Relaxed structures from a DFT study of interstitial O at the coincidence interface of C54 TiSi2(001) with bcc Ta(110)

They can include metastable forms and reference structures, such as a clean host or a free molecule. Learned potentials proposed many of the starting structures, and made any amorphous part.

A slab (OSi72Ta60Ti36), relaxed in r2SCAN with the first 33 atoms held:
169
Lattice="7.1153 4.1324 0 -7.2 12.3972 0 0 0 33.49" pbc="T T F"
Ta 2.035 4.507 12.971
Ta -0.79 9.544 13.303
Ta -2.353 11.867 13.297
Ta -1.022 14.981 13.343
Ta 0.564 1.54 13.354
Ta 3.406 1.986 13.377
Ta -0.773 4.052 13.422
Ta 4.842 4.965 13.412
Ta -2.115 6.433 13.356
Ta 0.659 7.025 13.376
Ta 3.507 7.469 13.354
Ta -3.633 8.828 13.431
Ta 0.491 12.584 13.43
Ta 2.095 10.055 13.56
Ta -5.242 11.346 13.56
Si 4.44 3.232 15.46
Si -0.367 5.791 15.47
Si -2.848 10.268 15.456
Si -0.292 11.151 15.455
Si 2.057 1.671 15.593
Ti 2.036 4.512 15.587
Si -3.042 7.256 15.608
Si 2.013 7.353 15.588
Si -0.079 14.169 15.589
Si -0.278 2.968 15.663
Ti 6.833 4.409 15.73
Si 4.355 6.055 15.655
Ti -0.439 8.493 15.702
Ti 4.353 8.743 15.731
Ti -2.695 12.928 15.699
Ti 1.993 12.774 15.815
Si 1.973 9.988 16.05
Si -5.097 11.433 16.051
Ta 1.314 2.972 6.508
Ta 4.163 3.527 6.511
Ta -0.099 5.486 6.513
Ta 2.75 6.041 6.508
Ta 5.59 6.573 6.518
Ta -1.557 7.955 6.532
Ta 1.312 8.522 6.531
Ta 4.16 9.089 6.517
Ta -2.995 10.424 6.543
Ta -0.142 10.983 6.543
Ta 2.704 11.539 6.54
Ta -4.448 12.886 6.529
Ta -1.579 13.453 6.53
Ta 1.275 14.001 6.538
Ta -0.18 16.454 6.515
Ta 0.605 1.456 8.72
Ta -0.818 3.963 8.709
Ta 2.033 4.506 8.686
Ta 4.882 5.051 8.707
Ta -2.239 6.445 8.746
Ta 0.606 7.007 8.72
Ta 3.459 7.557 8.721
Ta -0.834 9.474 8.749
Ta -2.303 11.934 8.747
Ta -3.742 14.402 8.717
Ta -0.898 14.964 8.743
Ta -3.698 8.911 8.771
Ta 2.022 10.036 8.766
Ta -5.159 11.373 8.764
Ta 0.561 12.497 8.77
Ta 1.278 2.922 10.995
Ta 4.162 3.523 11.012
Ta 6.998 4.078 11.043
Ta -0.098 5.489 11.016
Ta 2.787 6.09 10.993
Ta 5.591 6.574 11.049
Ta -1.533 7.944 11.042
Ta 4.183 9.068 11.049
Ta -1.605 13.462 11.036
Ta 1.333 8.558 11.07
Ta -3.012 10.414 11.061
Ta -0.126 10.994 11.062
Ta 2.705 11.528 11.11
Ta -4.469 12.851 11.068
Ta 1.272 14.013 11.108
Si 3.286 3.85 17.743
Si 0.79 5.176 17.742
Ti 0.88 2.433 17.836
Si -1.466 3.813 17.817
Si 5.54 5.211 17.812
Ti -1.56 6.551 17.762
Ti 3.195 6.593 17.828
Si 0.839 7.953 17.812
Si -1.629 9.285 17.802
Si -1.502 12.133 17.796
Si -3.969 13.465 17.817
Ti -1.568 14.869 17.755
Si -3.901 7.972 17.904
Si 3.204 9.299 17.948
Si -6.329 12.126 17.95
Si 0.77 13.453 17.899
Ti -3.853 10.696 17.953
Ti 0.726 10.726 17.951
Si 3.173 5.168 19.948
Si -1.502 7.952 19.94
Si -1.617 13.471 19.94
Si 0.831 1.083 20.018
Ti 3.23 2.469 19.962
Si 5.648 3.847 19.951
Si 0.891 3.862 19.963
Si -1.581 5.169 19.958
Ti 0.84 6.557 19.957
Ti 5.591 6.577 19.985
Si 3.245 7.949 20.016
Si -3.961 9.303 20.034
Si 0.79 9.273 19.993
Ti -1.561 10.71 19.955
Ti 3.191 10.704 20.016
Si -3.913 12.14 20.004
Si 0.834 12.118 20.024
Ti 0.806 14.846 20.022
Si -0.299 1.774 22.129
Si 1.998 3.138 22.124
Ti -0.346 4.52 22.125
Ti 4.412 4.516 22.093
Si -2.669 5.891 22.124
Si 2.066 5.902 22.127
Si -0.392 7.229 22.111
Si 4.365 7.248 22.134
Ti -2.718 8.622 22.12
Ti 2.002 8.631 22.128
Si -5.084 10.031 22.117
Si -0.346 10.031 22.086
Si -2.78 11.377 22.1
Si 1.963 11.399 22.098
Ti -5.14 12.783 22.125
Ti -0.392 12.79 22.112
Si -2.733 14.186 22.091
Si -0.445 15.522 22.114
Si 4.377 3.12 24.235
Si 4.433 5.879 24.237
Si -2.922 7.254 24.236
Ti -0.291 8.683 24.227
Si 2.044 10.1 24.219
Si -5.091 11.359 24.247
Si -0.392 11.394 24.22
Ti -2.747 12.787 24.229
Ti 2.006 12.775 24.232
Si 2.112 1.764 24.281
Si -0.348 3.132 24.267
Ti 2.004 4.532 24.338
Ti 6.835 4.48 24.274
Si -0.284 5.922 24.256
Si 1.979 7.256 24.287
Ti 4.349 8.622 24.338
Si -2.671 9.99 24.255
Si -0.302 14.171 24.263
Si -1.873 6.227 26.1
Si 5.49 5.139 26.336
Si 2.45 8.886 26.268
Si -1.371 12.327 26.289
Ti 0.807 2.327 26.4
Si -1.466 3.538 26.373
Ti 3.236 6.447 26.397
Ti 0.446 7.184 26.385
Si -1.608 9.151 26.433
Ti -3.801 10.666 26.35
Ti 0.734 10.727 26.38
Si -6.128 11.918 26.378
Si -3.985 13.459 26.401
Ti -1.54 14.881 26.363
Si 3.311 3.712 26.451
Si -4.093 8.007 26.523
Si 0.872 13.47 26.457
Si 1.297 4.766 26.971
O -1.52 10.832 27.165

A slab (OSi72Ta60Ti36), relaxed in r2SCAN with the first 33 atoms held:
169
Lattice="7.1153 4.1324 0 -7.2 12.3972 0 0 0 33.49" pbc="T T F"
Ta 2.035 4.507 12.971
Ta -0.79 9.544 13.303
Ta -2.353 11.867 13.297
Ta -1.022 14.981 13.343
Ta 0.564 1.54 13.354
Ta 3.406 1.986 13.377
Ta -0.773 4.052 13.422
Ta 4.842 4.965 13.412
Ta -2.115 6.433 13.356
Ta 0.659 7.025 13.376
Ta 3.507 7.469 13.354
Ta -3.633 8.828 13.431
Ta 0.491 12.584 13.43
Ta 2.095 10.055 13.56
Ta -5.242 11.346 13.56
Si 4.44 3.232 15.46
Si -0.367 5.791 15.47
Si -2.848 10.268 15.456
Si -0.292 11.151 15.455
Si 2.057 1.671 15.593
Ti 2.036 4.512 15.587
Si -3.042 7.256 15.608
Si 2.013 7.353 15.588
Si -0.079 14.169 15.589
Si -0.278 2.968 15.663
Ti 6.833 4.409 15.73
Si 4.355 6.055 15.655
Ti -0.439 8.493 15.702
Ti 4.353 8.743 15.731
Ti -2.695 12.928 15.699
Ti 1.993 12.774 15.815
Si 1.973 9.988 16.05
Si -5.097 11.433 16.051
Ta 1.314 2.972 6.507
Ta 4.163 3.527 6.511
Ta -0.099 5.486 6.513
Ta 2.75 6.041 6.508
Ta 5.59 6.573 6.518
Ta -1.557 7.955 6.532
Ta 1.311 8.522 6.531
Ta 4.16 9.089 6.517
Ta -2.995 10.424 6.543
Ta -0.142 10.983 6.543
Ta 2.704 11.539 6.54
Ta -4.448 12.887 6.529
Ta -1.579 13.453 6.53
Ta 1.275 14.002 6.538
Ta -0.18 16.454 6.515
Ta 0.605 1.456 8.72
Ta -0.818 3.963 8.709
Ta 2.032 4.507 8.686
Ta 4.882 5.051 8.707
Ta -2.239 6.445 8.746
Ta 0.606 7.007 8.72
Ta 3.459 7.557 8.721
Ta -0.834 9.474 8.749
Ta -2.303 11.934 8.747
Ta -3.742 14.402 8.717
Ta -0.898 14.964 8.742
Ta -3.698 8.911 8.771
Ta 2.022 10.036 8.766
Ta -5.159 11.373 8.764
Ta 0.561 12.497 8.77
Ta 1.278 2.923 10.995
Ta 4.162 3.523 11.012
Ta 6.998 4.079 11.043
Ta -0.098 5.489 11.016
Ta 2.787 6.09 10.993
Ta 5.591 6.574 11.049
Ta -1.533 7.944 11.042
Ta 4.183 9.069 11.049
Ta -1.605 13.463 11.036
Ta 1.333 8.558 11.07
Ta -3.012 10.414 11.061
Ta -0.126 10.993 11.062
Ta 2.705 11.528 11.111
Ta -4.469 12.851 11.068
Ta 1.272 14.013 11.108
Si 3.285 3.853 17.743
Si 0.79 5.176 17.74
Ti 0.879 2.434 17.835
Si -1.466 3.812 17.818
Si 5.54 5.212 17.814
Ti -1.558 6.55 17.763
Ti 3.195 6.595 17.83
Si 0.839 7.954 17.809
Si -1.629 9.285 17.802
Si -1.501 12.13 17.793
Si -3.969 13.465 17.813
Ti -1.57 14.87 17.756
Si -3.9 7.97 17.903
Si 3.203 9.3 17.95
Ti 0.726 10.726 17.948
Si -6.332 12.124 17.948
Si 0.769 13.45 17.898
Ti -3.854 10.694 17.952
Si -1.5 7.949 19.942
Si -1.618 13.47 19.937
Si 0.827 1.087 20.011
Ti 3.227 2.469 19.955
Si 5.641 3.849 19.952
Si 0.886 3.867 19.962
Si -1.577 5.165 19.962
Si 3.169 5.169 19.953
Ti 0.841 6.557 19.951
Ti 5.586 6.58 19.99
Si 3.248 7.951 20.019
Si -3.964 9.304 20.033
Si 0.794 9.274 19.991
Ti -1.564 10.71 19.958
Ti 3.196 10.705 20.02
Si -3.913 12.139 19.998
Si 0.839 12.111 20.023
Ti 0.803 14.843 20.021
Si -0.3 1.773 22.122
Si 2 3.139 22.104
Ti -0.343 4.526 22.142
Ti 4.409 4.521 22.104
Si -2.662 5.895 22.13
Si 2.065 5.926 22.125
Si -0.385 7.219 22.108
Ti -2.719 8.632 22.113
Ti 2.007 8.635 22.13
Si -5.08 10.034 22.119
Si -0.346 10.02 22.076
Si -2.786 11.389 22.103
Si 1.963 11.395 22.102
Ti -5.146 12.779 22.11
Ti -0.393 12.792 22.101
Si -2.738 14.184 22.086
Si -0.446 15.517 22.109
Si 4.363 7.264 22.152
Si 2.098 1.763 24.23
Si 4.362 3.115 24.244
Si -2.961 7.26 24.188
Ti -0.329 8.665 24.209
Si 2.037 10.066 24.238
Si -5.12 11.371 24.246
Si -0.389 11.381 24.216
Ti -2.736 12.794 24.244
Ti 1.986 12.783 24.235
Si -0.329 14.167 24.243
Si -0.349 3.114 24.27
Ti 2.003 4.516 24.308
Ti 6.819 4.472 24.254
Si -0.255 5.93 24.305
Si 4.419 5.893 24.253
Si 1.993 7.286 24.306
Si -2.674 10.008 24.272
Ti 4.398 8.655 24.374
Si -1.865 6.444 26.088
Si 2.573 8.927 26.32
Si -1.453 12.027 26.304
Ti -1.581 14.812 26.346
Ti 0.842 2.305 26.354
Si -1.491 3.446 26.39
Si 5.491 5.088 26.359
Ti 3.229 6.439 26.427
Ti 0.466 7.398 26.42
Si -1.543 9.341 26.447
Ti -3.859 10.669 26.38
Ti 0.804 10.745 26.396
Si -6.175 11.981 26.357
Si -4.045 13.466 26.361
Si 0.793 13.478 26.405
Si 3.246 3.753 26.463
Si -4.136 8.078 26.547
Si 1.152 4.896 26.787
O -0.14 3.876 27.416

A slab (OSi72Ta60Ti36), relaxed in r2SCAN with the first 33 atoms held:
169
Lattice="7.1153 4.1324 0 -7.2 12.3972 0 0 0 33.49" pbc="T T F"
Ta 2.035 4.507 12.971
Ta -0.79 9.544 13.303
Ta -2.353 11.867 13.297
Ta -1.022 14.981 13.343
Ta 0.564 1.54 13.354
Ta 3.406 1.986 13.377
Ta -0.773 4.052 13.422
Ta 4.842 4.965 13.412
Ta -2.115 6.433 13.356
Ta 0.659 7.025 13.376
Ta 3.507 7.469 13.354
Ta -3.633 8.828 13.431
Ta 0.491 12.584 13.43
Ta 2.095 10.055 13.56
Ta -5.242 11.346 13.56
Si 4.44 3.232 15.46
Si -0.367 5.791 15.47
Si -2.848 10.268 15.456
Si -0.292 11.151 15.455
Si 2.057 1.671 15.593
Ti 2.036 4.512 15.587
Si -3.042 7.256 15.608
Si 2.013 7.353 15.588
Si -0.079 14.169 15.589
Si -0.278 2.968 15.663
Ti 6.833 4.409 15.73
Si 4.355 6.055 15.655
Ti -0.439 8.493 15.702
Ti 4.353 8.743 15.731
Ti -2.695 12.928 15.699
Ti 1.993 12.774 15.815
Si 1.973 9.988 16.05
Si -5.097 11.433 16.051
Ta 1.314 2.972 6.507
Ta 4.163 3.527 6.511
Ta -0.099 5.486 6.513
Ta 2.75 6.04 6.508
Ta 5.589 6.573 6.518
Ta -1.557 7.955 6.532
Ta 1.311 8.522 6.531
Ta 4.16 9.088 6.517
Ta -2.995 10.424 6.543
Ta -0.142 10.983 6.543
Ta 2.704 11.539 6.539
Ta -4.447 12.887 6.529
Ta -1.579 13.453 6.53
Ta 1.275 14.001 6.538
Ta -0.18 16.454 6.515
Ta 0.605 1.456 8.72
Ta -0.818 3.963 8.71
Ta 2.032 4.506 8.686
Ta 4.882 5.05 8.708
Ta -2.239 6.444 8.746
Ta 0.606 7.007 8.72
Ta 3.459 7.557 8.721
Ta -0.834 9.474 8.749
Ta -2.303 11.934 8.747
Ta -3.742 14.402 8.718
Ta -0.898 14.964 8.743
Ta -3.698 8.911 8.771
Ta 2.022 10.036 8.766
Ta -5.159 11.373 8.764
Ta 0.561 12.497 8.77
Ta 1.278 2.922 10.995
Ta 4.162 3.523 11.012
Ta 6.998 4.079 11.043
Ta -0.098 5.489 11.017
Ta 2.787 6.09 10.993
Ta 5.591 6.574 11.049
Ta -1.533 7.944 11.042
Ta 4.183 9.068 11.049
Ta -1.604 13.463 11.037
Ta 1.332 8.557 11.07
Ta -3.012 10.414 11.061
Ta -0.126 10.993 11.062
Ta 2.705 11.528 11.111
Ta -4.468 12.851 11.068
Ta 1.272 14.013 11.108
Si 3.286 3.855 17.739
Si 0.792 5.18 17.742
Ti 0.882 2.435 17.835
Si -1.463 3.816 17.814
Si 5.545 5.212 17.807
Ti -1.556 6.552 17.757
Ti 3.199 6.598 17.831
Si 0.841 7.957 17.814
Si -1.627 9.284 17.801
Si -1.502 12.127 17.792
Si -3.966 13.465 17.811
Ti -1.57 14.867 17.751
Si -3.899 7.969 17.905
Si -6.334 12.12 17.948
Si 0.766 13.444 17.901
Si 3.205 9.306 17.953
Ti -3.857 10.691 17.951
Ti 0.728 10.724 17.957
Ti 3.23 2.472 19.947
Si 5.647 3.848 19.939
Si 3.174 5.173 19.948
Si -1.495 7.952 19.935
Si -1.611 13.465 19.932
Si 0.836 1.084 20.006
Si 0.891 3.869 19.962
Si -1.57 5.17 19.956
Ti 0.845 6.561 19.96
Ti 5.591 6.58 19.973
Si 3.25 7.956 20.022
Si -3.966 9.305 20.038
Si 0.793 9.276 20.01
Ti -1.558 10.706 19.954
Ti 3.195 10.711 20.028
Si -3.92 12.142 19.992
Si 0.844 12.11 20.042
Ti 0.813 14.836 20.023
Si -0.292 1.791 22.098
Si 2.01 3.145 22.118
Ti -0.331 4.538 22.134
Ti 4.422 4.524 22.085
Si -2.646 5.903 22.116
Si 2.079 5.926 22.13
Si -0.374 7.257 22.122
Si 4.383 7.253 22.133
Ti -2.718 8.627 22.101
Ti 2.02 8.647 22.144
Si -0.331 10.04 22.108
Si -2.797 11.373 22.068
Si 1.962 11.385 22.145
Ti -5.146 12.773 22.116
Ti -0.411 12.766 22.12
Si -2.747 14.181 22.063
Si -0.44 15.512 22.088
Si -5.093 10.001 22.156
Si 4.367 3.115 24.207
Ti 6.825 4.49 24.194
Si 4.477 5.885 24.246
Si -2.869 7.244 24.225
Si -2.728 10.061 24.236
Ti -2.767 12.787 24.189
Si -0.348 14.171 24.23
Si 2.118 1.763 24.261
Si -0.3 3.11 24.257
Ti 2.032 4.547 24.326
Si -0.239 5.962 24.26
Si 2.046 7.296 24.314
Ti 4.41 8.644 24.333
Ti -0.329 8.686 24.271
Si 2.058 10.069 24.278
Si -5.159 11.368 24.269
Si -0.467 11.407 24.283
Ti 1.999 12.748 24.332
Si -1.802 6.095 26.138
Si -2.26 8.682 26.216
Si 5.618 5.07 26.343
Si 2.692 8.896 26.332
Ti 0.663 10.552 26.34
Ti -1.611 14.829 26.348
Ti 0.867 2.297 26.409
Si -1.414 3.475 26.389
Si 3.299 3.678 26.412
Ti 3.306 6.416 26.43
Ti 0.6 7.143 26.396
Ti -3.96 10.636 26.396
Si -6.322 12.008 26.36
Si -3.929 13.405 26.377
Si 0.584 13.483 26.445
O -0.532 8.858 26.498
Si -1.706 12.152 26.486
Si -4.617 8.145 26.947
Si 1.297 4.741 26.973

A slab (OSi72Ta60Ti36), relaxed in r2SCAN with the first 33 atoms held:
169
Lattice="7.1153 4.1324 0 -7.2 12.3972 0 0 0 33.49" pbc="T T F"
Ta 2.035 4.507 12.971
Ta -0.79 9.544 13.303
Ta -2.353 11.867 13.297
Ta -1.022 14.981 13.343
Ta 0.564 1.54 13.354
Ta 3.406 1.986 13.377
Ta -0.773 4.052 13.422
Ta 4.842 4.965 13.412
Ta -2.115 6.433 13.356
Ta 0.659 7.025 13.376
Ta 3.507 7.469 13.354
Ta -3.633 8.828 13.431
Ta 0.491 12.584 13.43
Ta 2.095 10.055 13.56
Ta -5.242 11.346 13.56
Si 4.44 3.232 15.46
Si -0.367 5.791 15.47
Si -2.848 10.268 15.456
Si -0.292 11.151 15.455
Si 2.057 1.671 15.593
Ti 2.036 4.512 15.587
Si -3.042 7.256 15.608
Si 2.013 7.353 15.588
Si -0.079 14.169 15.589
Si -0.278 2.968 15.663
Ti 6.833 4.409 15.73
Si 4.355 6.055 15.655
Ti -0.439 8.493 15.702
Ti 4.353 8.743 15.731
Ti -2.695 12.928 15.699
Ti 1.993 12.774 15.815
Si 1.973 9.988 16.05
Si -5.097 11.433 16.051
Ta 1.314 2.972 6.508
Ta 4.163 3.527 6.511
Ta -0.1 5.486 6.513
Ta 2.75 6.04 6.508
Ta 5.589 6.573 6.518
Ta -1.557 7.955 6.532
Ta 1.311 8.522 6.531
Ta 4.159 9.089 6.517
Ta -2.995 10.424 6.543
Ta -0.142 10.984 6.543
Ta 2.704 11.539 6.54
Ta -4.448 12.887 6.529
Ta -1.58 13.453 6.53
Ta 1.274 14.001 6.538
Ta -0.181 16.454 6.515
Ta 0.605 1.456 8.719
Ta -0.818 3.962 8.71
Ta 2.032 4.507 8.686
Ta 4.882 5.051 8.708
Ta -2.239 6.445 8.747
Ta 0.606 7.007 8.72
Ta 3.459 7.557 8.721
Ta -0.834 9.474 8.749
Ta -2.303 11.934 8.747
Ta -3.742 14.402 8.718
Ta -0.898 14.964 8.743
Ta -3.698 8.911 8.771
Ta 2.022 10.036 8.767
Ta -5.159 11.373 8.764
Ta 0.561 12.497 8.77
Ta 1.278 2.922 10.995
Ta 4.162 3.523 11.012
Ta 6.998 4.079 11.043
Ta -0.098 5.489 11.017
Ta 2.787 6.09 10.993
Ta 5.591 6.574 11.049
Ta -1.533 7.944 11.042
Ta 4.182 9.068 11.049
Ta -1.605 13.463 11.037
Ta 1.332 8.558 11.071
Ta -3.012 10.414 11.061
Ta -0.126 10.994 11.063
Ta 2.705 11.528 11.111
Ta -4.468 12.851 11.069
Ta 1.272 14.013 11.108
Si 3.285 3.853 17.742
Si 0.789 5.177 17.746
Ti -1.57 14.866 17.75
Ti 0.881 2.436 17.84
Si -1.462 3.816 17.817
Si 5.543 5.212 17.808
Ti -1.556 6.548 17.757
Ti 3.198 6.595 17.832
Si 0.841 7.955 17.812
Si -1.628 9.284 17.797
Si -1.501 12.125 17.79
Si -3.966 13.464 17.81
Si -3.897 7.966 17.904
Ti -3.858 10.69 17.947
Si -6.334 12.12 17.948
Si 0.764 13.441 17.903
Si 3.204 9.304 17.953
Ti 0.728 10.724 17.956
Ti 3.225 2.469 19.947
Si 5.643 3.843 19.938
Si 3.17 5.168 19.95
Si -1.495 7.946 19.932
Si -1.61 13.463 19.93
Si 0.828 1.085 20.007
Si 0.882 3.872 19.977
Si -1.567 5.171 19.978
Ti 0.847 6.56 19.96
Ti 5.586 6.579 19.98
Si 3.256 7.953 20.021
Si -3.975 9.306 20.026
Si 0.791 9.276 20.009
Ti -1.557 10.705 19.952
Ti 3.194 10.708 20.029
Si -3.92 12.138 19.986
Si 0.849 12.104 20.045
Ti 0.812 14.833 20.024
Si -0.3 1.792 22.104
Si 2.01 3.135 22.119
Ti 4.42 4.517 22.087
Si -2.665 5.899 22.123
Si 2.072 5.919 22.128
Si -0.381 7.255 22.114
Ti -2.737 8.633 22.074
Ti 2.022 8.632 22.133
Si -0.33 10.039 22.102
Si -2.798 11.367 22.058
Ti -5.15 12.764 22.107
Ti -0.412 12.758 22.115
Si -2.751 14.167 22.06
Si -0.447 15.501 22.081
Ti -0.33 4.55 22.182
Si 4.381 7.256 22.159
Si -5.097 9.989 22.163
Si 1.987 11.391 22.161
Si 2.11 1.754 24.247
Si 4.373 3.098 24.212
Ti 6.811 4.481 24.186
Si 4.473 5.855 24.247
Si -2.578 7.315 24.175
Si -2.753 10.043 24.222
Si 2.005 10 24.226
Ti -2.78 12.762 24.179
Si -0.347 14.158 24.228
Si -0.322 3.084 24.283
Ti 2.018 4.525 24.314
Si 2.009 7.258 24.297
Ti -0.354 8.701 24.279
Si -5.178 11.372 24.251
Si -0.453 11.419 24.291
Si -0.407 6.012 24.363
Ti 4.423 8.665 24.394
Ti 2.024 12.722 24.355
Si -3.642 6.872 26.249
Si -2.218 8.926 26.288
Ti 0.756 10.549 26.304
Ti 0.878 2.252 26.397
Si 3.265 3.612 26.376
Si 5.647 4.977 26.383
Ti 3.261 6.294 26.399
Ti 0.61 7.173 26.446
Si 2.646 8.713 26.365
Ti -3.966 10.783 26.368
Si -6.402 11.956 26.358
Si -1.65 12.11 26.445
Si -3.905 13.408 26.352
Si 0.595 13.412 26.355
Ti -1.607 14.781 26.365
Si -1.487 3.344 26.456
O -0.496 8.887 26.511
Si -1.438 5.661 26.617
Si 1.231 4.7 26.975

A slab (Si72Ta60Ti36), relaxed in r2SCAN with the first 33 atoms held:
168
Lattice="7.1153 4.1324 0 -7.2 12.3972 0 0 0 33.49" pbc="T T F"
Ta 2.035 4.507 12.971
Ta -0.79 9.544 13.303
Ta -2.353 11.867 13.297
Ta -1.022 14.981 13.343
Ta 0.564 1.54 13.354
Ta 3.406 1.986 13.377
Ta -0.773 4.052 13.422
Ta 4.842 4.965 13.412
Ta -2.115 6.433 13.356
Ta 0.659 7.025 13.376
Ta 3.507 7.469 13.354
Ta -3.633 8.828 13.431
Ta 0.491 12.584 13.43
Ta 2.095 10.055 13.56
Ta -5.242 11.346 13.56
Si 4.44 3.232 15.46
Si -0.367 5.791 15.47
Si -2.848 10.268 15.456
Si -0.292 11.151 15.455
Si 2.057 1.671 15.593
Ti 2.036 4.512 15.587
Si -3.042 7.256 15.608
Si 2.013 7.353 15.588
Si -0.079 14.169 15.589
Si -0.278 2.968 15.663
Ti 6.833 4.409 15.73
Si 4.355 6.055 15.655
Ti -0.439 8.493 15.702
Ti 4.353 8.743 15.731
Ti -2.695 12.928 15.699
Ti 1.993 12.774 15.815
Si 1.973 9.988 16.05
Si -5.097 11.433 16.051
Ta 1.314 2.972 6.508
Ta 4.163 3.527 6.511
Ta -0.099 5.486 6.513
Ta 2.75 6.041 6.508
Ta 5.589 6.573 6.518
Ta -1.557 7.955 6.533
Ta 1.311 8.522 6.531
Ta 4.16 9.088 6.517
Ta -2.995 10.424 6.543
Ta -0.142 10.984 6.543
Ta 2.704 11.539 6.54
Ta -4.448 12.887 6.529
Ta -1.579 13.453 6.53
Ta 1.275 14.001 6.538
Ta -0.18 16.454 6.515
Ta 0.605 1.456 8.72
Ta -0.818 3.963 8.71
Ta 2.032 4.507 8.686
Ta 4.882 5.051 8.708
Ta -2.239 6.445 8.747
Ta 0.606 7.007 8.72
Ta 3.459 7.557 8.721
Ta -0.834 9.474 8.749
Ta -2.303 11.934 8.747
Ta -3.742 14.402 8.718
Ta -0.898 14.964 8.743
Ta -3.698 8.911 8.771
Ta 2.022 10.036 8.767
Ta -5.159 11.373 8.764
Ta 0.561 12.497 8.77
Ta 1.278 2.922 10.995
Ta 4.162 3.523 11.012
Ta 6.998 4.079 11.043
Ta -0.098 5.489 11.017
Ta 2.787 6.09 10.993
Ta 5.591 6.574 11.049
Ta -1.533 7.944 11.043
Ta 4.183 9.068 11.049
Ta -1.605 13.463 11.036
Ta 1.332 8.558 11.071
Ta -3.012 10.414 11.061
Ta -0.126 10.994 11.063
Ta 2.705 11.528 11.111
Ta -4.469 12.851 11.068
Ta 1.272 14.013 11.108
Si 3.283 3.848 17.741
Si 0.788 5.175 17.742
Ti -1.571 14.867 17.748
Ti 0.878 2.434 17.839
Si -1.466 3.818 17.818
Si 5.543 5.212 17.807
Ti -1.554 6.552 17.762
Ti 3.195 6.595 17.832
Si 0.839 7.958 17.811
Si -1.627 9.29 17.804
Si -1.501 12.128 17.791
Si -3.969 13.46 17.814
Si -3.893 7.974 17.906
Si -6.333 12.119 17.95
Si 0.765 13.449 17.899
Si 3.205 9.305 17.951
Ti -3.856 10.694 17.953
Ti 0.729 10.728 17.951
Si 5.639 3.841 19.938
Si 3.168 5.161 19.942
Si -1.499 7.954 19.941
Si -1.619 13.47 19.926
Si 0.827 1.083 20.01
Ti 3.221 2.466 19.953
Si 0.877 3.868 19.97
Si -1.576 5.171 19.972
Ti 0.844 6.559 19.95
Ti 5.58 6.577 19.978
Si 3.254 7.955 20.017
Si -3.967 9.309 20.039
Si 0.797 9.279 20
Ti -1.557 10.715 19.964
Ti 3.196 10.709 20.027
Si -3.912 12.135 20.006
Si 0.85 12.111 20.027
Ti 0.815 14.835 20.028
Si -0.314 1.783 22.105
Si 1.993 3.135 22.109
Ti 4.407 4.505 22.087
Si -2.679 5.904 22.137
Si 2.064 5.894 22.114
Si -0.384 7.243 22.105
Ti -2.716 8.649 22.108
Ti 2.02 8.629 22.126
Si -0.324 10.046 22.088
Si -2.797 11.372 22.106
Si 2.006 11.45 22.133
Ti -5.16 12.763 22.119
Ti -0.397 12.785 22.086
Si -2.753 14.161 22.079
Si -0.454 15.506 22.077
Ti -0.348 4.535 22.165
Si 4.364 7.234 22.156
Si -5.076 10.019 22.174
Si 2.062 1.761 24.243
Si 4.342 3.101 24.218
Ti 6.788 4.471 24.194
Si -2.544 7.299 24.188
Si 2.029 10.079 24.15
Si -0.391 11.449 24.202
Ti -2.772 12.773 24.243
Si -0.356 14.163 24.212
Si -0.38 3.089 24.274
Ti 1.979 4.515 24.318
Si 4.439 5.837 24.26
Si -0.422 5.96 24.329
Si 1.969 7.203 24.269
Ti -0.243 8.722 24.256
Si -2.683 9.993 24.309
Si -5.178 11.385 24.286
Ti 4.352 8.62 24.362
Ti 2.081 12.754 24.361
Si -3.74 6.759 26.142
Si 2.364 8.686 26.271
Ti 0.785 10.705 26.282
Si -1.459 11.987 26.306
Si -4.092 13.405 26.343
Si 0.656 13.501 26.337
Ti -1.657 14.716 26.327
Ti 0.796 2.272 26.39
Si -1.577 3.335 26.429
Si 3.224 3.618 26.408
Si 5.617 4.936 26.399
Ti 3.187 6.304 26.392
Ti 0.404 7.158 26.416
Ti -3.925 10.735 26.378
Si -6.443 11.988 26.394
Si -1.608 5.671 26.536
Si -1.621 9.41 26.463
Si 1.181 4.713 26.97
